Relaxed surfaces of Sc3Te3Se (I4132)

Miller indices refer to the conventional cell with roughly a = 11.4 Å. A slab's termination, or an adsorbate's site, needn't be the most stable one. Unless it was free, the lattice is the bulk crystal's, which may come from another functional.

A (100) slab with Sc5Se5Te beyond the crystal's formula (26 Sc, 12 Se and 22 Te atoms), relaxed in r2SCAN+rVV10:
60
Lattice="11.3781 0 0 0 11.3781 0 0 0 29.1226" pbc="T T F"
Se 1.643 1.171 7.53
Sc 11.27 2.758 7.891
Se 0.676 4.809 9.146
Te 9.91 1.545 9.94
Te 6.981 4.381 10.094
Sc 1.493 1.012 10.159
Te 4.258 1.307 10.191
Te 4.071 7.065 10.152
Te 6.988 9.974 10.165
Se 9.756 7.281 10.375
Se 1.261 9.788 10.371
Sc 9.727 4.586 10.478
Sc 1.169 7.128 10.465
Sc 4.104 9.892 10.634
Sc 9.851 9.947 10.576
Sc 6.982 7.155 10.65
Te 1.243 1.459 13.034
Sc 4.133 1.367 13.064
Te 7.017 1.422 13.065
Te 4.083 4.258 13.05
Sc 6.962 4.314 13.061
Sc 4.191 7.121 13.148
Sc 9.718 7.109 13.125
Te 9.876 4.195 13.167
Te 1.277 7.027 13.236
Sc 1.353 9.937 13.186
Sc 6.896 9.928 13.156
Se 6.95 7.123 13.282
Se 4.128 9.925 13.27
Te 9.806 10.015 13.318
Te 9.806 1.364 15.805
Se 6.95 4.255 15.84
Sc 1.353 1.441 15.937
Se 4.128 1.453 15.853
Te 1.277 4.351 15.887
Sc 6.896 1.45 15.967
Sc 4.191 4.257 15.975
Sc 9.718 4.27 15.998
Te 9.876 7.183 15.956
Te 4.083 7.12 16.072
Sc 6.962 7.064 16.062
Te 1.243 9.919 16.089
Sc 4.133 10.011 16.058
Te 7.017 9.956 16.058
Sc 9.851 1.431 18.547
Sc 4.104 1.487 18.489
Sc 6.982 4.223 18.472
Sc 9.727 6.792 18.645
Se 9.756 4.097 18.748
Sc 1.169 4.25 18.657
Se 1.261 1.59 18.752
Te 4.258 10.071 18.931
Te 6.988 1.404 18.958
Te 4.071 4.313 18.97
Te 6.981 6.997 19.029
Sc 1.493 10.366 18.964
Te 9.91 9.833 19.183
Se 0.676 6.569 19.976
Sc 11.27 8.62 21.232
Se 1.643 10.207 21.593

A (100) slab with ScSe3Te5 beyond the crystal's formula (52 Sc, 20 Se and 56 Te atoms), relaxed in r2SCAN+rVV10:
128
Lattice="16.0911 0 0 0 16.0911 0 0 0 26.3611" pbc="T T F"
Te 6.115 4.05 6.894
Te 5.953 8.019 6.894
Te 14.101 4.069 7.323
Te 14.058 7.999 7.323
Te 2.012 4.047 7.359
Te 10.057 8.021 7.359
Te 6.055 12.08 7.383
Te 10.054 12.204 7.369
Te 2.014 15.955 7.369
Te 6.014 16.079 7.383
Se 9.82 0.136 7.554
Se 9.93 4.138 7.572
Sc 4.068 6.019 7.579
Sc 8 6.049 7.579
Se 2.138 7.931 7.572
Se 2.248 11.932 7.554
Sc 8.075 2.092 7.659
Sc 12.03 5.993 7.661
Sc 0.038 6.075 7.661
Sc 3.994 9.976 7.659
Sc 3.874 13.979 7.68
Sc 8.194 14.18 7.68
Sc 10.096 12.163 10.086
Sc 1.972 15.996 10.086
Sc 10.119 0.053 10.185
Te 12.07 2.045 10.233
Sc 1.997 4.002 10.213
Sc 14.032 3.968 10.176
Sc 10.071 8.066 10.213
Sc 14.127 8.1 10.176
Te 16.089 10.024 10.233
Sc 1.949 12.016 10.185
Te 4.017 2.002 10.303
Te 16.061 1.967 10.271
Sc 10.071 4.036 10.259
Se 0.001 6.016 10.333
Se 12.067 6.052 10.333
Sc 1.998 8.032 10.259
Te 8.051 10.066 10.303
Te 12.098 10.101 10.271
Sc 6.069 12.097 10.285
Te 16.031 14.019 10.267
Te 12.129 14.14 10.267
Sc 6 16.063 10.285
Te 4.098 5.983 10.394
Te 7.97 6.085 10.394
Se 4.044 14.054 10.373
Se 8.024 14.105 10.373
Te 7.973 2.067 10.459
Te 4.095 10.001 10.459
Te 14.057 3.998 13.095
Sc 0.016 5.986 13.123
Sc 12.052 6.082 13.123
Te 14.102 8.07 13.095
Sc 0.067 14.103 13.052
Sc 12.001 14.056 13.052
Se 2.011 -0.001 13.181
Te 6.039 0.015 13.164
Te 10.057 0.044 13.181
Te 14.074 0.015 13.197
Sc 0.064 1.994 13.169
Sc 3.959 1.994 13.192
Se 2.011 4.006 13.181
Te 10.057 4.025 13.181
Sc 4.007 5.986 13.238
Sc 8.062 6.082 13.238
Te 2.011 8.043 13.181
Se 10.057 8.062 13.181
Sc 8.109 10.074 13.192
Sc 12.005 10.074 13.169
Te 2.011 12.024 13.181
Te 6.029 12.054 13.164
Se 10.057 12.07 13.181
Te 14.085 12.054 13.197
Te 6.057 3.998 13.266
Te 6.011 8.07 13.266
Sc 3.956 14.103 13.309
Sc 8.113 14.056 13.309
Te 12.141 2.067 15.902
Te 16.019 10.001 15.902
Se 4.021 6.016 16.028
Te 16.016 5.983 15.967
Se 8.047 6.052 16.028
Te 12.143 6.085 15.967
Se 12.09 14.105 15.988
Se 16.069 14.054 15.988
Te 0.006 2.002 16.058
Te 4.053 1.967 16.09
Te 8.043 2.045 16.128
Sc 2.026 4.002 16.148
Sc 10.043 4.036 16.102
Sc 2.025 8.032 16.102
Sc 10.043 8.066 16.148
Te 4.025 10.024 16.128
Te 8.015 10.101 16.09
Te 12.062 10.066 16.058
Sc 14.045 12.097 16.076
Te 4.083 14.019 16.094
Te 7.985 14.14 16.094
Sc 14.114 16.063 16.076
Sc 9.994 0.053 16.176
Sc 6.082 3.968 16.185
Sc 5.987 8.1 16.185
Sc 2.074 12.016 16.176
Sc 10.018 12.163 16.275
Sc 2.051 15.996 16.275
Sc 12.039 2.092 18.702
Sc 8.084 5.993 18.7
Sc 3.984 6.075 18.7
Sc 0.029 9.976 18.702
Sc 0.149 13.979 18.681
Sc 11.92 14.18 18.681
Se 10.293 0.136 18.808
Se 10.183 4.138 18.789
Sc 12.114 6.049 18.782
Sc 16.046 6.019 18.782
Se 1.885 7.931 18.789
Se 1.775 11.932 18.808
Te 2.011 4.047 19.002
Te 6.013 4.069 19.038
Te 6.056 7.999 19.038
Te 10.057 8.021 19.002
Te 14.059 12.08 18.978
Te 10.059 12.204 18.992
Te 2.009 15.955 18.992
Te 14.1 16.079 18.978
Te 13.999 4.05 19.467
Te 14.161 8.019 19.467

A (100) slab with Se2 beyond the crystal's formula (54 Sc, 20 Se and 54 Te atoms), relaxed in r2SCAN+rVV10:
128
Lattice="16.0911 0 0 0 16.0911 0 0 0 26.3611" pbc="T T F"
Te 6.189 4.101 6.832
Te 5.847 7.994 6.843
Te 14.147 8.034 7.246
Te 13.97 3.932 7.257
Te 1.992 3.983 7.339
Te 10.077 8.043 7.341
Te 10.065 12.311 7.322
Te 6.067 0.049 7.371
Te 5.939 12.163 7.444
Se 9.989 0.271 7.526
Se 1.941 11.668 7.492
Se 9.949 4.171 7.577
Sc 4.08 5.896 7.611
Sc 7.954 6.188 7.61
Se 2.096 7.843 7.587
Sc 7.991 2.077 7.732
Sc 4.069 10.08 7.688
Sc 8.064 14.116 7.692
Sc 11.687 2.284 7.764
Sc 0.022 5.947 7.764
Sc 12.02 6.038 7.76
Sc 0.327 9.694 7.759
Sc 10.109 12.136 10.064
Te 16.047 1.914 10.228
Te 12.138 10.094 10.246
Sc 2.039 12.102 10.187
Te 0.024 14.091 10.212
Sc 10.052 0.012 10.275
Te 3.996 1.997 10.264
Sc 1.936 4.001 10.292
Sc 14.107 4.107 10.263
Sc 14.064 7.913 10.257
Sc 10.103 8.069 10.268
Te 8.057 10.092 10.312
Sc 6.003 12.12 10.271
Te 12.112 14.156 10.275
Sc 5.945 16.046 10.261
Sc 10.048 4.166 10.368
Te 4.128 5.925 10.386
Se 0 5.984 10.383
Te 7.936 6.133 10.387
Se 12.055 6.055 10.378
Sc 2.005 7.871 10.369
Se 3.993 14.096 10.427
Se 8.025 14.109 10.367
Te 12.075 2.045 10.462
Te 7.966 2.071 10.5
Te 4.078 9.992 10.464
Te 16.087 10.005 10.457
Sc 2.027 16.034 10.559
Sc 0.041 2.043 13.146
Sc 0.026 5.961 13.089
Sc 12.054 6.082 13.084
Te 14.111 8.073 13.149
Sc 12.02 14.04 13.076
Sc 0.005 14.069 13.122
Se 2.011 0.009 13.181
Te 6.051 0.012 13.163
Te 10.057 0.044 13.181
Te 14.063 0.012 13.198
Sc 3.982 2.043 13.215
Se 2.011 3.987 13.181
Te 6.073 3.983 13.195
Te 10.057 3.991 13.181
Te 14.04 3.983 13.166
Te 2.011 8.069 13.181
Te 6.003 8.073 13.212
Se 10.057 8.064 13.181
Sc 8.119 10.053 13.199
Sc 11.995 10.053 13.162
Te 2.011 12.018 13.181
Te 6.034 12.039 13.191
Te 14.08 12.039 13.17
Se 10.057 12.072 13.181
Sc 4.018 14.069 13.239
Sc 3.997 5.961 13.272
Sc 8.06 6.082 13.277
Sc 8.094 14.04 13.285
Sc 1.996 16.034 15.802
Te 8.039 2.045 15.899
Te 12.148 2.071 15.861
Te 4.027 10.005 15.904
Te 16.036 9.992 15.897
Se 0.03 14.096 15.934
Sc 10.066 4.166 15.993
Te 15.986 5.925 15.975
Se 4.023 5.984 15.978
Se 8.059 6.055 15.984
Te 12.177 6.133 15.974
Sc 2.017 7.871 15.993
Te 12.057 10.092 16.049
Se 12.089 14.109 15.994
Sc 10.062 0.012 16.086
Te 4.067 1.914 16.133
Te 0.027 1.997 16.097
Sc 2.086 4.001 16.069
Sc 6.007 4.107 16.098
Sc 6.05 7.913 16.104
Sc 10.011 8.069 16.093
Te 7.976 10.094 16.115
Sc 14.111 12.12 16.09
Te 3.998 14.091 16.149
Te 8.002 14.156 16.086
Sc 14.168 16.046 16.101
Sc 1.983 12.102 16.175
Sc 10.005 12.136 16.297
Sc 12.123 2.077 18.629
Sc 8.427 2.284 18.597
Sc 4 5.947 18.597
Sc 8.094 6.038 18.601
Sc 3.696 9.694 18.602
Sc 16.033 5.896 18.75
Sc 16.045 10.08 18.673
Sc 12.05 14.116 18.669
Se 10.125 0.271 18.835
Se 10.165 4.171 18.785
Sc 12.16 6.188 18.751
Se 1.927 7.843 18.774
Se 2.082 11.668 18.869
Te 14.175 12.163 18.917
Te 14.047 0.049 18.99
Te 2.031 3.983 19.022
Te 10.037 8.043 19.02
Te 10.049 12.311 19.039
Te 6.144 3.932 19.104
Te 5.967 8.034 19.115
Te 13.925 4.101 19.529
Te 14.267 7.994 19.518

A (100) slab with Se2 beyond the crystal's formula (42 Sc, 16 Se and 42 Te atoms), relaxed in r2SCAN+rVV10:
100
Lattice="11.3781 0 0 0 22.7562 0 0 0 23.5165" pbc="T T F"
Te 1.352 1.324 6.935
Te 4.343 21.454 6.938
Te 4.326 4.246 7.31
Te 9.915 4.256 7.326
Te 7.129 7.147 7.317
Te 1.363 18.519 7.315
Te 1.34 7.218 7.353
Te 9.935 15.541 7.433
Te 7.162 18.54 7.387
Se 7.175 1.409 7.527
Se 9.93 21.344 7.535
Sc 4.221 1.439 7.587
Se 9.969 10.056 7.623
Se 7.059 12.506 7.586
Sc 1.479 21.325 7.583
Sc 9.974 1.375 7.696
Sc 10.049 7.203 7.672
Sc 7.122 21.356 7.679
Sc 7.093 4.178 7.795
Sc 7.415 9.945 7.823
Sc 9.575 12.769 7.782
Sc 9.957 18.462 7.785
Sc 4.293 4.273 10.249
Sc 1.428 7.15 10.151
Te 4.18 12.888 10.202
Te 4.278 18.505 10.244
Sc 7.135 1.487 10.289
Te 1.425 4.229 10.27
Sc 9.938 4.294 10.309
Sc 7.122 7.018 10.315
Te 4.293 7.147 10.274
Se 9.943 7.083 10.309
Te 1.45 10.003 10.319
Sc 6.992 12.889 10.349
Te 1.457 15.626 10.279
Sc 9.899 15.682 10.302
Sc 7.125 18.39 10.324
Sc 1.412 18.485 10.265
Sc 9.965 21.291 10.287
Te 4.23 1.375 10.356
Se 7.128 4.258 10.438
Sc 10.027 9.919 10.429
Se 9.955 18.478 10.437
Te 7.07 21.322 10.444
Te 1.489 21.385 10.351
Te 10.035 1.426 10.467
Te 7.089 9.909 10.534
Te 9.938 12.822 10.511
Se 7.083 15.667 10.476
Sc 4.339 15.672 10.583
Sc 10.028 7.084 12.933
Se 1.394 7.089 13.041
Te 4.249 9.934 13.006
Te 1.399 12.847 12.982
Te 4.345 21.33 13.049
Te 1.381 1.434 13.072
Se 4.266 4.278 13.079
Sc 4.338 12.837 13.087
Se 1.439 18.498 13.078
Te 7.178 1.371 13.165
Sc 4.276 1.465 13.229
Sc 1.436 4.367 13.192
Sc 4.21 7.074 13.214
Te 7.146 7.131 13.237
Sc 1.303 9.867 13.168
Te 7.139 12.753 13.198
Te 9.982 15.609 13.243
Sc 1.433 15.738 13.202
Se 4.254 15.673 13.208
Sc 4.249 18.462 13.207
Te 7.114 18.527 13.246
Sc 1.446 21.269 13.227
Te 9.919 21.381 13.161
Sc 7.101 4.271 13.251
Te 9.968 4.251 13.272
Te 9.869 9.869 13.315
Sc 9.982 18.483 13.267
Sc 7.117 15.606 13.365
Sc 4.268 4.295 15.732
Sc 3.886 9.987 15.734
Sc 1.726 12.811 15.693
Sc 1.404 18.579 15.722
Sc 1.433 1.401 15.837
Sc 4.36 15.554 15.845
Sc 4.285 21.381 15.82
Sc 7.168 1.431 15.933
Se 1.37 10.25 15.931
Se 4.28 12.7 15.893
Sc 9.91 21.317 15.93
Se 4.241 1.413 15.981
Se 1.486 21.347 15.989
Te 1.473 4.216 16.129
Te 4.246 7.215 16.084
Te 7.052 4.238 16.201
Te 7.029 15.538 16.163
Te 1.44 15.609 16.2
Te 4.226 18.501 16.191
Te 10.015 18.51 16.206
Te 10.032 1.303 16.578
Te 7.041 21.432 16.582

A (100) slab (24 Sc, 8 Se and 24 Te atoms), relaxed in r2SCAN+rVV10:
56
Lattice="11.3781 0 0 0 11.3781 0 0 0 23.5165" pbc="T T F"
Te 10.063 1.346 6.921
Te 1.315 4.343 6.921
Te 4.24 1.356 7.303
Te 7.138 4.333 7.303
Te 4.261 7.142 7.355
Te 7.117 9.925 7.355
Se 9.972 7.167 7.528
Se 1.406 9.9 7.528
Sc 1.433 1.467 7.589
Sc 9.945 4.222 7.589
Sc 1.374 7.102 7.702
Sc 10.004 9.965 7.702
Sc 7.189 7.099 7.814
Sc 4.19 9.968 7.814
Te 7.158 1.417 10.247
Te 4.22 4.272 10.247
Sc 4.284 1.396 10.255
Sc 7.094 4.293 10.255
Sc 4.344 7.136 10.345
Sc 9.895 7.12 10.294
Sc 1.483 9.947 10.294
Sc 7.034 9.931 10.345
Te 1.378 1.478 10.353
Te 10 4.211 10.353
Te 1.433 7.047 10.462
Se 7.113 7.119 10.456
Se 4.265 9.948 10.456
Te 9.945 10.02 10.462
Se 4.265 1.43 13.061
Te 9.945 1.358 13.055
Te 1.433 4.331 13.055
Se 7.113 4.259 13.061
Sc 1.483 1.431 13.222
Sc 7.034 1.447 13.172
Sc 4.344 4.242 13.172
Sc 9.895 4.258 13.222
Te 10 7.167 13.163
Te 1.378 9.9 13.163
Te 4.22 7.106 13.27
Sc 7.094 7.086 13.262
Sc 4.284 9.982 13.262
Te 7.158 9.962 13.27
Sc 4.19 1.41 15.702
Sc 7.189 4.279 15.702
Sc 10.004 1.413 15.814
Sc 1.374 4.276 15.814
Sc 9.945 7.156 15.927
Sc 1.433 9.911 15.927
Se 1.406 1.478 15.988
Se 9.972 4.211 15.988
Te 7.117 1.453 16.162
Te 4.261 4.236 16.162
Te 7.138 7.045 16.214
Te 4.24 10.022 16.214
Te 1.315 7.036 16.596
Te 10.063 10.032 16.596

A (100) slab with ScSeTe3 beyond the crystal's formula (58 Sc, 20 Se and 60 Te atoms), relaxed in r2SCAN+rVV10:
138
Lattice="16.0911 0 0 0 16.0911 0 0 0 26.3611" pbc="T T F"
Te 13.925 0.002 6.925
Te 5.898 8.013 6.9
Te 14.217 12.125 6.934
Te 6.109 4.027 6.951
Te 1.98 4.102 7.336
Te 10.072 7.87 7.298
Te 14.174 8.11 7.335
Te 6.014 12.067 7.32
Te 10.046 12.112 7.336
Te 2.035 16.035 7.335
Te 6.044 16.04 7.31
Te 13.971 4.127 7.387
Se 10.03 0.031 7.549
Sc 8.059 6.035 7.543
Se 2.06 12.018 7.538
Se 9.958 3.851 7.557
Sc 4.066 5.992 7.593
Se 2.005 8.092 7.555
Sc 12.089 14.051 7.596
Sc 16.016 14.179 7.598
Sc 8.03 2.043 7.7
Sc 12.047 2.073 7.661
Sc 16.078 6.058 7.722
Sc 4.009 9.977 7.689
Sc 0.045 10.108 7.683
Sc 3.949 14.016 7.757
Sc 8.125 14.116 7.754
Sc 10.105 7.999 10.028
Te 4.06 2.045 10.249
Sc 14.068 4.097 10.231
Sc 14.013 8.01 10.225
Te 16.058 1.986 10.278
Sc 1.993 4.007 10.263
Sc 10.097 4.066 10.259
Te 7.984 6.046 10.35
Sc 1.991 8.015 10.325
Te 8.023 10.02 10.285
Te 12.085 10.096 10.251
Sc 2.062 12.115 10.326
Sc 6.077 12.123 10.291
Sc 10.016 12.08 10.277
Sc 5.988 16.013 10.298
Sc 10.011 16.045 10.323
Sc 2.042 16.088 10.28
Te 12.109 1.979 10.434
Te 4.093 6.014 10.375
Se 12.064 6.044 10.385
Se 16.084 6.04 10.364
Se 4.026 14.072 10.382
Se 8.039 14.079 10.381
Te 12.137 14.066 10.369
Te 16.023 14.096 10.371
Te 7.983 2.038 10.471
Te 4.089 10.014 10.457
Te 16.047 10.096 10.451
Sc 0.024 5.989 13.107
Sc 12.041 6.097 13.105
Te 14.104 8.081 13.138
Sc 8.069 14.047 13.107
Sc 3.994 14.122 13.105
Se 2.011 0.008 13.181
Te 6.053 0.029 13.188
Te 14.061 0.029 13.173
Te 10.057 0.053 13.181
Sc 0.072 2.005 13.191
Sc 3.951 2.005 13.17
Se 2.011 4.019 13.181
Te 6.055 4 13.21
Te 10.057 4.01 13.181
Te 14.058 4 13.151
Te 2.011 8.085 13.181
Te 6.01 8.081 13.223
Se 10.057 8.059 13.181
Sc 8.127 10.061 13.19
Sc 11.986 10.061 13.171
Te 2.011 12.019 13.181
Te 6.017 12.042 13.181
Te 14.097 12.042 13.18
Se 10.057 12.068 13.181
Sc 3.999 5.989 13.254
Sc 8.073 6.097 13.256
Sc 12.045 14.047 13.255
Sc 0.029 14.122 13.256
Te 8.005 1.979 15.928
Te 12.131 2.038 15.89
Te 16.025 10.014 15.904
Te 4.067 10.096 15.91
Se 4.03 6.04 15.997
Se 8.05 6.044 15.976
Te 12.13 6.046 16.011
Te 16.021 6.014 15.986
Sc 2.032 8.015 16.036
Sc 1.961 12.115 16.035
Te 4.091 14.096 15.99
Te 7.977 14.066 15.992
Se 12.074 14.079 15.98
Se 16.088 14.072 15.979
Sc 10.103 16.045 16.038
Te 4.056 1.986 16.083
Te 16.054 2.045 16.112
Sc 2.03 4.007 16.098
Sc 6.046 4.097 16.131
Sc 10.017 4.066 16.102
Sc 6.101 8.01 16.136
Te 12.091 10.02 16.076
Te 8.029 10.096 16.11
Sc 10.098 12.08 16.084
Sc 14.036 12.123 16.07
Sc 14.126 16.013 16.063
Sc 1.981 16.088 16.081
Sc 10.008 7.999 16.333
Sc 4.036 6.058 18.639
Sc 0.073 14.016 18.604
Sc 11.989 14.116 18.607
Sc 12.084 2.043 18.661
Sc 8.066 2.073 18.7
Sc 0.014 9.977 18.672
Sc 3.978 10.108 18.678
Se 10.084 0.031 18.812
Se 10.156 3.851 18.804
Sc 12.055 6.035 18.818
Sc 16.048 5.992 18.768
Se 2.018 8.092 18.806
Se 1.963 12.018 18.823
Sc 8.025 14.051 18.765
Sc 4.098 14.179 18.763
Te 2.043 4.102 19.025
Te 6.143 4.127 18.974
Te 5.94 8.11 19.026
Te 10.067 12.112 19.025
Te 14.099 12.067 19.041
Te 1.988 16.035 19.026
Te 10.041 7.87 19.063
Te 14.07 16.04 19.051
Te 6.189 0.002 19.436
Te 14.004 4.027 19.41
Te 5.897 12.125 19.427
Te 14.216 8.013 19.461

A (100) slab with ScSeTe3 beyond the crystal's formula (58 Sc, 20 Se and 60 Te atoms), relaxed in r2SCAN+rVV10:
138
Lattice="16.0911 0 0 0 16.0911 0 0 0 26.3611" pbc="T T F"
Te 6.178 4.054 6.888
Te 13.979 0.039 6.984
Te 5.929 8.044 6.982
Te 14.136 12.144 6.954
Te 6.054 0.014 7.327
Te 14.06 4.008 7.338
Te 10.067 7.985 7.341
Te 14.084 7.958 7.329
Te 6.01 12.088 7.336
Te 10.021 12.161 7.334
Te 2.004 4.045 7.356
Te 2.003 16.034 7.351
Se 9.995 0.092 7.535
Se 10.081 3.977 7.547
Se 2.117 7.949 7.547
Sc 12.207 14.003 7.535
Sc 4.035 6.019 7.612
Sc 7.99 6.098 7.595
Se 2.122 12.11 7.554
Sc 16.037 14.027 7.555
Sc 12.036 1.94 7.691
Sc 8.072 2.087 7.696
Sc 12.046 6.014 7.732
Sc 0.097 6.1 7.711
Sc 3.924 10.008 7.662
Sc 3.941 14.04 7.75
Sc 8.106 14.148 7.754
Sc 14.113 8.082 10.215
Te 12.097 10.11 10.248
Te 16.069 10.057 10.206
Sc 10.029 12.085 10.246
Te 4.053 2.038 10.266
Te 16.058 1.966 10.263
Sc 1.992 4.007 10.272
Sc 10.081 4.05 10.319
Sc 14.109 4.053 10.289
Sc 1.971 8.044 10.275
Sc 10.086 8.056 10.275
Te 8.014 10.027 10.266
Sc 1.961 12.007 10.269
Sc 6.076 12.13 10.3
Sc 6.008 16.05 10.301
Sc 2.035 16.078 10.259
Sc 10.004 16.063 10.318
Se 0.001 6.026 10.356
Te 4.09 6.005 10.395
Se 12.081 6.041 10.366
Te 7.978 6.058 10.375
Te 4.083 10.019 10.434
Se 4.022 14.071 10.387
Se 8.035 14.089 10.387
Te 12.114 14.083 10.359
Te 16.023 14.084 10.357
Te 12.113 1.974 10.463
Te 7.977 2.068 10.466
Sc 0.028 5.996 13.108
Sc 12.047 6.088 13.108
Te 14.106 8.076 13.133
Sc 8.066 14.035 13.124
Sc 4.003 14.108 13.138
Se 2.011 -0.001 13.181
Te 6.052 0.024 13.186
Te 10.057 0.04 13.181
Te 14.061 0.024 13.175
Sc 0.076 2.007 13.179
Sc 3.947 2.007 13.182
Se 2.011 4.011 13.181
Te 6.055 3.998 13.191
Te 10.057 3.994 13.181
Te 14.059 3.998 13.17
Te 2.011 8.071 13.181
Te 6.007 8.076 13.228
Se 10.057 8.058 13.181
Sc 8.114 10.061 13.186
Sc 12 10.061 13.175
Te 2.011 12.03 13.181
Te 6.005 12.03 13.195
Te 14.109 12.03 13.166
Se 10.057 12.063 13.181
Sc 12.048 14.035 13.237
Sc 0.02 14.108 13.223
Sc 3.995 5.996 13.253
Sc 8.066 6.088 13.253
Te 8.001 1.974 15.898
Te 12.137 2.068 15.895
Te 16.031 10.019 15.927
Sc 10.033 4.05 16.042
Se 4.021 6.026 16.005
Se 8.033 6.041 15.995
Te 16.024 6.005 15.966
Te 12.136 6.058 15.986
Se 0 14.071 15.974
Te 4.091 14.084 16.004
Te 8 14.083 16.002
Se 12.079 14.089 15.975
Sc 10.11 16.063 16.043
Te 4.056 1.966 16.098
Te 16.061 2.038 16.095
Sc 2.031 4.007 16.089
Sc 6.005 4.053 16.072
Sc 2.051 8.044 16.086
Sc 6.001 8.082 16.146
Sc 10.028 8.056 16.086
Te 12.1 10.027 16.095
Te 8.017 10.11 16.113
Sc 2.061 12.007 16.092
Sc 10.085 12.085 16.115
Sc 14.037 12.13 16.061
Sc 14.106 16.05 16.06
Sc 1.988 16.078 16.102
Te 4.045 10.057 16.155
Sc 8.067 6.014 18.629
Sc 0.082 14.04 18.611
Sc 12.008 14.148 18.607
Sc 8.078 1.94 18.67
Sc 12.042 2.087 18.665
Sc 16.078 6.019 18.749
Sc 3.926 6.1 18.651
Sc 0.099 10.008 18.699
Se 10.118 0.092 18.826
Se 10.033 3.977 18.814
Sc 12.124 6.098 18.766
Se 1.906 7.949 18.814
Se 1.901 12.11 18.807
Sc 4.077 14.027 18.806
Sc 7.907 14.003 18.826
Te 14.06 0.014 19.035
Te 2.019 4.045 19.005
Te 6.054 4.008 19.023
Te 6.03 7.958 19.032
Te 10.046 7.985 19.02
Te 14.104 12.088 19.026
Te 10.093 12.161 19.027
Te 2.02 16.034 19.01
Te 6.135 0.039 19.377
Te 14.185 8.044 19.379
Te 5.978 12.144 19.407
Te 13.936 4.054 19.473

A (100) slab with ScSe3Te beyond the crystal's formula (52 Sc, 20 Se and 52 Te atoms), relaxed in r2SCAN+rVV10:
124
Lattice="11.3781 0 0 0 22.7562 0 0 0 29.1934" pbc="T T F"
Te 1.382 15.739 7.302
Te 1.925 21.001 7.312
Se 7.494 15.313 7.426
Se 9.884 18.559 7.592
Sc 9.876 15.986 7.677
Sc 1.029 18.499 7.764
Te 10.04 4.355 9.771
Te 7.045 7.002 9.767
Sc 7.046 15.552 9.898
Te 6.936 18.452 10.045
Sc 1.469 21.308 10.035
Te 10.016 9.904 10.138
Te 1.492 1.48 10.186
Te 7.076 1.451 10.18
Te 4.239 9.916 10.188
Te 1.445 12.716 10.17
Te 7.027 12.697 10.247
Sc 1.483 15.594 10.218
Te 10.003 21.426 10.232
Se 1.484 7.078 10.349
Sc 9.723 18.615 10.251
Se 4.233 4.285 10.368
Sc 7.173 4.256 10.437
Sc 9.906 7.104 10.419
Se 4.228 15.627 10.367
Te 9.954 15.672 10.441
Se 1.452 18.466 10.402
Te 4.349 21.357 10.359
Sc 1.425 4.339 10.516
Sc 4.288 7.044 10.535
Sc 1.409 9.823 10.636
Sc 4.278 12.825 10.609
Sc 4.256 18.461 10.562
Sc 4.316 1.513 10.666
Sc 7.091 1.422 13.128
Te 9.964 1.489 13.102
Sc 4.266 4.218 13.135
Sc 1.436 7.164 13.121
Te 7.1 9.895 13.116
Sc 9.985 9.94 13.084
Sc 1.422 12.724 13.138
Sc 7.066 12.779 13.11
Te 9.944 12.818 13.053
Te 1.366 15.63 13.132
Sc 4.237 15.579 13.142
Te 7.097 15.659 13.098
Te 9.895 18.491 13.15
Sc 10.009 21.372 13.063
Sc 1.443 1.358 13.182
Te 7.171 4.323 13.204
Te 9.904 7.047 13.186
Sc 4.229 9.993 13.173
Se 1.429 21.348 13.179
Te 7.111 21.302 13.164
Sc 4.228 21.413 13.235
Se 4.259 1.436 13.306
Te 1.366 4.257 13.278
Te 4.335 7.111 13.299
Se 1.425 9.939 13.271
Se 4.237 12.772 13.264
Sc 1.385 18.54 13.263
Te 4.276 18.495 13.333
Se 7.115 1.439 15.923
Te 10.024 4.267 15.894
Te 7.055 7.121 15.915
Se 9.948 9.942 15.887
Sc 7.074 15.594 15.931
Te 9.965 15.639 15.86
Se 9.926 21.362 15.929
Sc 9.918 1.385 16.021
Te 4.215 4.331 16.007
Te 1.482 7.055 15.989
Sc 7.132 10.02 16.011
Sc 9.917 12.721 15.958
Te 1.422 12.833 16.029
Se 7.118 12.787 16.015
Te 4.206 15.643 16.044
Sc 4.295 1.438 16.11
Te 1.411 1.483 16.077
Sc 7.125 4.214 16.072
Sc 9.955 7.161 16.058
Te 4.275 9.889 16.092
Sc 1.402 9.956 16.065
Sc 4.32 12.763 16.13
Te 1.408 18.475 16.096
Te 7.055 18.504 16.061
Sc 9.926 18.555 16.051
Te 4.254 21.317 16.14
Sc 1.377 21.355 16.084
Sc 7.111 21.411 16.055
Sc 10.005 9.865 18.527
Sc 7.098 1.555 18.558
Sc 9.945 15.673 18.631
Sc 9.968 21.31 18.584
Sc 9.977 4.334 18.658
Sc 7.114 7.039 18.677
Sc 4.217 4.274 18.774
Se 7.173 4.3 18.844
Sc 1.484 7.122 18.756
Se 9.922 7.093 18.825
Te 10.038 12.777 18.835
Se 7.141 15.668 18.792
Te 4.265 18.463 18.753
Se 9.917 18.507 18.826
Sc 4.034 15.519 18.942
Te 1.338 21.437 18.946
Te 9.928 1.462 19.006
Te 1.387 9.927 19.014
Te 7.181 9.898 19.008
Te 4.313 12.708 18.961
Sc 7.172 18.54 18.975
Te 7.134 21.419 19.024
Te 4.327 1.474 19.055
Te 1.247 15.682 19.149
Sc 7.158 12.826 19.159
Sc 1.357 18.582 19.295
Te 1.356 4.376 19.426
Te 4.351 7.023 19.422
Sc 6.718 15.636 21.429
Sc 4.187 18.148 21.517
Se 4.195 15.575 21.602
Se 1.805 18.822 21.767
Te 7.614 13.134 21.881
Te 7.071 18.395 21.891
